Relaxed structures from a DFT study of Ti(HN(CH3)2)(NH2)Cp adsorbed on N/Ti-terminated TiN(100)

They can include metastable forms and reference structures, such as a clean host or a free molecule. Learned potentials proposed many of the starting structures, and made any amorphous part.

A slab (C7H14N62Ti61, net moment 1.1 μB), relaxed in rev-vdW-DF2 with the first 60 atoms held:
144
Lattice="12.3329 0 0 -5.8037 10.882 0 0 0 25" pbc="T T F"
N 0.01 0 6
Ti 7.627 0.363 6
N 2.912 0.726 6
Ti 10.529 1.088 6
N 5.814 1.451 6
Ti 1.098 1.814 6
N 8.716 2.176 6
Ti 4 2.539 6
N -0.715 2.902 6
Ti 6.902 3.265 6
N 2.186 3.627 6
Ti 9.804 3.99 6
N 5.088 4.353 6
Ti 0.373 4.715 6
N 7.99 5.078 6
Ti 3.275 5.441 6
N -1.441 5.804 6
Ti 6.177 6.167 6
N 1.461 6.529 6
Ti -3.255 6.892 6
N 4.363 7.255 6
Ti -0.353 7.617 6
N 7.265 7.98 6
Ti 2.549 8.343 6
N -2.166 8.706 6
Ti 5.451 9.068 6
N 0.736 9.431 6
Ti -3.98 9.794 6
N 3.637 10.156 6
Ti -1.078 10.519 6
Ti 0.01 0 8.115
N 7.627 0.363 8.115
Ti 2.912 0.726 8.115
N 10.529 1.088 8.115
Ti 5.814 1.451 8.115
N 1.098 1.814 8.115
Ti 8.716 2.176 8.115
N 4 2.539 8.115
Ti -0.715 2.902 8.115
N 6.902 3.265 8.115
Ti 2.186 3.627 8.115
N 9.804 3.99 8.115
Ti 5.088 4.353 8.115
N 0.373 4.715 8.115
Ti 7.99 5.078 8.115
N 3.275 5.441 8.115
Ti -1.441 5.804 8.115
N 6.177 6.167 8.115
Ti 1.461 6.529 8.115
N -3.255 6.892 8.115
Ti 4.363 7.255 8.115
N -0.353 7.617 8.115
Ti 7.265 7.98 8.115
N 2.549 8.343 8.115
Ti -2.166 8.706 8.115
N 5.451 9.068 8.115
Ti 0.736 9.431 8.115
N -3.98 9.794 8.115
Ti 3.637 10.156 8.115
N -1.078 10.519 8.115
N 0.006 0.001 10.248
Ti 7.634 0.36 10.227
N 2.91 0.721 10.242
Ti 10.527 1.076 10.229
N 5.812 1.452 10.244
Ti 1.1 1.82 10.217
N 8.716 2.178 10.243
Ti 3.997 2.542 10.214
N -0.717 2.904 10.24
Ti 6.898 3.261 10.216
N 2.188 3.629 10.243
Ti 9.805 3.992 10.212
N 5.091 4.357 10.246
Ti 0.379 4.715 10.215
N 7.988 5.078 10.241
Ti 3.273 5.441 10.224
N -1.444 5.806 10.245
Ti 6.183 6.191 10.227
N 1.462 6.531 10.241
Ti -3.274 6.906 10.229
Ti -0.352 7.615 10.213
N 7.262 7.977 10.247
Ti 2.56 8.351 10.226
N -2.169 8.708 10.248
N 0.735 9.431 10.239
Ti -4.007 9.774 10.249
Ti -1.077 10.523 10.213
N 4.366 7.259 10.264
N 3.646 10.154 10.255
Ti 5.465 9.065 10.363
Ti 2.937 0.735 12.226
Ti 5.818 1.451 12.237
Ti 8.718 2.189 12.235
Ti -0.725 2.927 12.232
Ti 2.187 3.636 12.235
Ti 5.091 4.334 12.236
Ti 7.995 5.059 12.226
Ti -1.443 5.807 12.234
Ti 1.443 6.529 12.232
Ti -2.152 8.708 12.237
Ti 0.719 9.424 12.226
Ti 0.024 0.076 12.26
Ti 4.329 7.205 12.274
Ti 3.592 10.183 12.29
N 7.618 0.367 12.395
N 10.525 1.118 12.393
N 1.102 1.829 12.391
N 4.001 2.538 12.393
N 6.9 3.263 12.392
N 9.803 3.994 12.39
N 0.372 4.719 12.391
N 3.27 5.44 12.41
N 6.166 6.134 12.35
N -3.232 6.877 12.373
N -0.355 7.618 12.394
Ti 7.301 7.943 12.378
N 2.53 8.336 12.367
N -3.957 9.809 12.419
N -1.077 10.522 12.389
N 5.452 9.084 12.49
H 2.684 10.139 14.413
H -4.277 10.464 14.385
N 7.072 7.686 14.548
Ti 5.706 9.227 14.502
H 6.706 6.734 14.634
H 0.041 1.416 14.955
H 3.165 7.517 14.952
C 3.483 9.744 15.048
H 7.923 7.723 15.113
N -4.766 10.462 15.302
C 3.689 8.366 15.387
C 0.74 0.977 15.678
H 1.658 1.592 15.704
H 10.142 0.741 15.912
H -3.311 9.012 15.856
C 4.296 10.536 15.908
C -3.821 9.885 16.282
C 4.621 8.324 16.455
H -3.042 10.617 16.557
H 0.277 0.996 16.675
C 4.99 9.652 16.777
H 5.012 7.424 16.922
H -4.355 9.578 17.192
H 5.704 9.939 17.546

A slab (C7H14N62Ti61, net moment 1.1 μB), relaxed in rev-vdW-DF2 with the first 60 atoms held:
144
Lattice="12.3329 0 0 -5.8037 10.882 0 0 0 25" pbc="T T F"
N 0.01 0 6
Ti 7.627 0.363 6
N 2.912 0.726 6
Ti 10.529 1.088 6
N 5.814 1.451 6
Ti 1.098 1.814 6
N 8.716 2.176 6
Ti 4 2.539 6
N -0.715 2.902 6
Ti 6.902 3.265 6
N 2.186 3.627 6
Ti 9.804 3.99 6
N 5.088 4.353 6
Ti 0.373 4.715 6
N 7.99 5.078 6
Ti 3.275 5.441 6
N -1.441 5.804 6
Ti 6.177 6.167 6
N 1.461 6.529 6
Ti -3.255 6.892 6
N 4.363 7.255 6
Ti -0.353 7.617 6
N 7.265 7.98 6
Ti 2.549 8.343 6
N -2.166 8.706 6
Ti 5.451 9.068 6
N 0.736 9.431 6
Ti -3.98 9.794 6
N 3.637 10.156 6
Ti -1.078 10.519 6
Ti 0.01 0 8.115
N 7.627 0.363 8.115
Ti 2.912 0.726 8.115
N 10.529 1.088 8.115
Ti 5.814 1.451 8.115
N 1.098 1.814 8.115
Ti 8.716 2.176 8.115
N 4 2.539 8.115
Ti -0.715 2.902 8.115
N 6.902 3.265 8.115
Ti 2.186 3.627 8.115
N 9.804 3.99 8.115
Ti 5.088 4.353 8.115
N 0.373 4.715 8.115
Ti 7.99 5.078 8.115
N 3.275 5.441 8.115
Ti -1.441 5.804 8.115
N 6.177 6.167 8.115
Ti 1.461 6.529 8.115
N -3.255 6.892 8.115
Ti 4.363 7.255 8.115
N -0.353 7.617 8.115
Ti 7.265 7.98 8.115
N 2.549 8.343 8.115
Ti -2.166 8.706 8.115
N 5.451 9.068 8.115
Ti 0.736 9.431 8.115
N -3.98 9.794 8.115
Ti 3.637 10.156 8.115
N -1.078 10.519 8.115
N 0.011 0.002 10.25
Ti 7.628 0.362 10.219
N 2.916 0.726 10.246
Ti 10.529 1.083 10.214
Ti 1.129 1.809 10.247
N 8.714 2.177 10.242
N -0.714 2.898 10.242
Ti 6.888 3.269 10.225
N 2.188 3.63 10.249
Ti 9.8 3.994 10.213
Ti 0.369 4.718 10.212
N 7.987 5.08 10.239
Ti 3.283 5.433 10.229
N -1.444 5.806 10.24
Ti 6.168 6.154 10.226
N 1.463 6.533 10.241
Ti -3.257 6.89 10.217
N 4.365 7.254 10.245
Ti -0.354 7.619 10.214
N 7.266 7.984 10.25
Ti 2.556 8.346 10.214
N -2.168 8.707 10.241
Ti 5.451 9.067 10.218
N 0.732 9.433 10.245
Ti -3.967 9.82 10.23
N 3.639 10.156 10.242
Ti -1.096 10.536 10.225
N 5.81 1.452 10.265
N 5.08 4.344 10.256
Ti 3.987 2.528 10.368
Ti 8.725 2.182 12.23
Ti -0.742 2.9 12.224
Ti 8.01 5.079 12.228
Ti -1.441 5.807 12.233
Ti 1.458 6.552 12.231
Ti 4.353 7.267 12.236
Ti 7.265 7.979 12.236
Ti -2.161 8.684 12.228
Ti 0.74 9.418 12.233
Ti 3.635 10.161 12.237
Ti 6.523 10.878 12.239
Ti 5.868 1.422 12.273
Ti 2.137 3.687 12.26
Ti 5.112 4.394 12.291
N 7.631 0.364 12.405
Ti 2.9 0.677 12.378
N 10.526 1.089 12.392
N 1.07 1.815 12.42
N 6.92 3.267 12.369
N 9.805 3.993 12.395
N 0.363 4.726 12.388
N 3.265 5.468 12.394
N 6.183 6.175 12.395
N -3.254 6.891 12.389
N -0.353 7.618 12.394
N 2.55 8.347 12.392
N 5.449 9.07 12.392
N -3.997 9.766 12.371
N -1.055 10.495 12.351
N 3.991 2.55 12.492
H 1.04 2.521 14.388
H 5.927 4.779 14.421
N 3.213 0.546 14.547
Ti 3.691 2.549 14.503
H -1.818 10.762 14.634
H 6.738 2.238 14.952
H 1.465 4.837 14.959
H 2.444 0.175 15.108
C 5.408 4.052 15.054
N 1.465 2.749 15.309
C 5.876 2.738 15.389
C 1.064 4.119 15.686
H -0.036 4.222 15.718
H 0.87 0.781 15.857
C 4.316 4.364 15.914
H 3.766 5.301 15.92
C 0.904 1.791 16.284
C 5.073 2.259 16.455
H -0.129 2.066 16.559
H 1.467 4.356 16.68
C 4.121 3.254 16.779
H 5.153 1.278 16.919
H 1.518 1.771 17.196
H 3.356 3.167 17.547

A slab (C7H14N62Ti61, net moment 0.8 μB), relaxed in rev-vdW-DF2 with the first 60 atoms held:
144
Lattice="12.3329 0 0 -5.8037 10.882 0 0 0 25" pbc="T T F"
N 0.01 0 6
Ti 7.627 0.363 6
N 2.912 0.726 6
Ti 10.529 1.088 6
N 5.814 1.451 6
Ti 1.098 1.814 6
N 8.716 2.176 6
Ti 4 2.539 6
N -0.715 2.902 6
Ti 6.902 3.265 6
N 2.186 3.627 6
Ti 9.804 3.99 6
N 5.088 4.353 6
Ti 0.373 4.715 6
N 7.99 5.078 6
Ti 3.275 5.441 6
N -1.441 5.804 6
Ti 6.177 6.167 6
N 1.461 6.529 6
Ti -3.255 6.892 6
N 4.363 7.255 6
Ti -0.353 7.617 6
N 7.265 7.98 6
Ti 2.549 8.343 6
N -2.166 8.706 6
Ti 5.451 9.068 6
N 0.736 9.431 6
Ti -3.98 9.794 6
N 3.637 10.156 6
Ti -1.078 10.519 6
Ti 0.01 0 8.115
N 7.627 0.363 8.115
Ti 2.912 0.726 8.115
N 10.529 1.088 8.115
Ti 5.814 1.451 8.115
N 1.098 1.814 8.115
Ti 8.716 2.176 8.115
N 4 2.539 8.115
Ti -0.715 2.902 8.115
N 6.902 3.265 8.115
Ti 2.186 3.627 8.115
N 9.804 3.99 8.115
Ti 5.088 4.353 8.115
N 0.373 4.715 8.115
Ti 7.99 5.078 8.115
N 3.275 5.441 8.115
Ti -1.441 5.804 8.115
N 6.177 6.167 8.115
Ti 1.461 6.529 8.115
N -3.255 6.892 8.115
Ti 4.363 7.255 8.115
N -0.353 7.617 8.115
Ti 7.265 7.98 8.115
N 2.549 8.343 8.115
Ti -2.166 8.706 8.115
N 5.451 9.068 8.115
Ti 0.736 9.431 8.115
N -3.98 9.794 8.115
Ti 3.637 10.156 8.115
N -1.078 10.519 8.115
Ti 7.627 0.353 10.235
N 2.909 0.729 10.243
Ti 10.528 1.09 10.227
N 5.814 1.453 10.245
Ti 1.097 1.818 10.219
N 8.714 2.176 10.241
Ti 3.997 2.539 10.216
N -0.713 2.901 10.248
Ti 6.904 3.265 10.215
N 2.19 3.633 10.248
Ti 9.81 3.985 10.217
N 5.086 4.354 10.245
Ti 0.374 4.717 10.226
N 7.985 5.08 10.245
Ti 3.279 5.467 10.232
N -1.441 5.803 10.239
Ti 6.154 6.18 10.226
Ti -3.255 6.888 10.212
N 4.362 7.253 10.246
Ti -0.343 7.619 10.221
N 7.263 7.981 10.242
N -2.168 8.705 10.236
Ti 5.427 9.049 10.232
Ti -3.98 9.798 10.213
N 3.632 10.152 10.243
Ti -1.079 10.521 10.221
N -5.796 10.878 10.24
N 1.465 6.533 10.266
N 0.74 9.429 10.26
Ti 2.563 8.335 10.362
Ti 0.041 0.004 12.224
Ti 2.916 0.726 12.237
Ti 5.812 1.464 12.238
Ti 8.704 2.194 12.233
Ti -0.712 2.913 12.239
Ti 2.194 3.611 12.24
Ti 5.091 4.345 12.232
Ti 7.99 5.081 12.233
Ti -1.461 5.805 12.229
Ti 7.274 7.981 12.228
Ti -2.188 8.7 12.222
Ti 1.432 6.482 12.286
N -0.379 7.61 12.348
Ti 0.679 9.462 12.276
Ti 3.653 10.186 12.256
N 7.62 0.393 12.398
N 10.536 1.099 12.415
N 1.101 1.814 12.394
N 3.999 2.539 12.393
N 6.901 3.269 12.394
N 9.801 3.991 12.392
N 0.366 4.713 12.411
N 3.274 5.419 12.382
N 6.201 6.154 12.361
N -3.258 6.891 12.392
Ti 4.386 7.243 12.393
N 5.477 9.086 12.379
N -3.98 9.797 12.391
N -1.086 10.52 12.406
N 2.532 8.361 12.467
H 10.254 0.004 14.199
N 4.37 7.238 14.542
Ti 2.709 8.494 14.489
H -0.394 8.776 14.567
H 0.547 6.227 14.73
H 4.207 6.279 14.86
H 5.254 7.533 14.966
N 4.061 10.396 15.037
H 8.241 0.866 15.152
C 0.948 7.101 15.247
C 0.448 8.443 15.169
H 5.94 9.436 15.161
C 9.137 0.604 15.732
H 9.781 1.496 15.831
C 5.274 10.026 15.805
H 11.626 0.044 16.136
C 1.136 9.226 16.13
C 1.938 7.08 16.265
H 0.945 10.277 16.328
H 2.517 6.21 16.566
H 8.838 0.275 16.734
H 4.994 9.433 16.686
C 2.062 8.382 16.806
H 2.748 8.677 17.598

A slab (C7H14N62Ti61, net moment 0.8 μB), relaxed in rev-vdW-DF2 with the first 60 atoms held:
144
Lattice="12.3329 0 0 -5.8037 10.882 0 0 0 25" pbc="T T F"
N 0.01 0 6
Ti 7.627 0.363 6
N 2.912 0.726 6
Ti 10.529 1.088 6
N 5.814 1.451 6
Ti 1.098 1.814 6
N 8.716 2.176 6
Ti 4 2.539 6
N -0.715 2.902 6
Ti 6.902 3.265 6
N 2.186 3.627 6
Ti 9.804 3.99 6
N 5.088 4.353 6
Ti 0.373 4.715 6
N 7.99 5.078 6
Ti 3.275 5.441 6
N -1.441 5.804 6
Ti 6.177 6.167 6
N 1.461 6.529 6
Ti -3.255 6.892 6
N 4.363 7.255 6
Ti -0.353 7.617 6
N 7.265 7.98 6
Ti 2.549 8.343 6
N -2.166 8.706 6
Ti 5.451 9.068 6
N 0.736 9.431 6
Ti -3.98 9.794 6
N 3.637 10.156 6
Ti -1.078 10.519 6
Ti 0.01 0 8.115
N 7.627 0.363 8.115
Ti 2.912 0.726 8.115
N 10.529 1.088 8.115
Ti 5.814 1.451 8.115
N 1.098 1.814 8.115
Ti 8.716 2.176 8.115
N 4 2.539 8.115
Ti -0.715 2.902 8.115
N 6.902 3.265 8.115
Ti 2.186 3.627 8.115
N 9.804 3.99 8.115
Ti 5.088 4.353 8.115
N 0.373 4.715 8.115
Ti 7.99 5.078 8.115
N 3.275 5.441 8.115
Ti -1.441 5.804 8.115
N 6.177 6.167 8.115
Ti 1.461 6.529 8.115
N -3.255 6.892 8.115
Ti 4.363 7.255 8.115
N -0.353 7.617 8.115
Ti 7.265 7.98 8.115
N 2.549 8.343 8.115
Ti -2.166 8.706 8.115
N 5.451 9.068 8.115
Ti 0.736 9.431 8.115
N -3.98 9.794 8.115
Ti 3.637 10.156 8.115
N -1.078 10.519 8.115
Ti 7.642 0.359 10.228
N 2.912 0.726 10.24
N 5.813 1.448 10.242
Ti 1.085 1.791 10.22
Ti 4.001 2.545 10.213
N -0.717 2.894 10.241
Ti 6.9 3.265 10.219
N 2.186 3.625 10.241
Ti 9.801 3.982 10.23
N 5.086 4.355 10.242
Ti 0.375 4.72 10.214
N 7.99 5.079 10.246
Ti 3.277 5.444 10.215
N -1.442 5.802 10.241
Ti 6.177 6.165 10.217
N 1.465 6.532 10.243
Ti -3.253 6.892 10.215
N 4.369 7.261 10.245
Ti -0.352 7.612 10.217
Ti 2.553 8.35 10.225
N -2.173 8.707 10.245
N 0.732 9.431 10.236
Ti -4.004 9.804 10.229
Ti -1.082 10.517 10.212
N 0.01 0.002 10.258
N 8.719 2.171 10.263
N 7.259 7.982 10.251
Ti 5.449 9.103 10.254
N 3.638 10.159 10.26
Ti 10.53 1.065 10.368
Ti 2.927 0.731 12.226
Ti 5.797 1.445 12.232
Ti -0.666 2.942 12.221
Ti 2.21 3.637 12.227
Ti 5.09 4.349 12.237
Ti 7.983 5.092 12.239
Ti -1.444 5.824 12.23
Ti 1.455 6.521 12.232
Ti 4.373 7.236 12.234
Ti 7.265 7.972 12.242
Ti -2.174 8.707 12.234
Ti 0.703 9.429 12.223
N 1.12 1.842 12.344
Ti 8.649 2.197 12.274
Ti 3.599 10.115 12.327
N 7.593 0.356 12.376
N 3.999 2.542 12.391
N 6.895 3.266 12.409
N 9.804 4.003 12.412
N 0.375 4.717 12.399
N 3.276 5.441 12.391
N 6.177 6.162 12.393
N -3.255 6.891 12.396
N -0.358 7.615 12.392
N 2.531 8.315 12.356
N 5.452 9.042 12.411
N -3.962 9.784 12.38
N -1.084 10.518 12.389
Ti -5.757 10.861 12.394
N 10.514 1.111 12.487
H -1.859 3.56 14.23
H 2.729 9.369 14.277
Ti 10.472 0.887 14.529
N 0.152 0.406 14.559
H 0.904 1.103 14.577
C 3.241 10.054 14.962
N 10.547 3.118 15.173
H 0.332 3.236 15.152
H -5.37 10.525 15.18
H 7.496 0.76 15.344
H 5.131 8.935 15.406
H 8.464 3.383 15.464
C 8.446 0.305 15.612
C 4.445 9.738 15.669
C -0.51 3.531 15.794
H 9.456 4.838 15.812
C 9.411 3.736 15.894
H -0.467 4.626 15.938
C 9.29 0.666 16.69
C 4.593 10.669 16.724
H -0.401 3.035 16.769
H 9.449 3.47 16.957
H 9.12 1.484 17.383
H 5.429 10.728 17.418
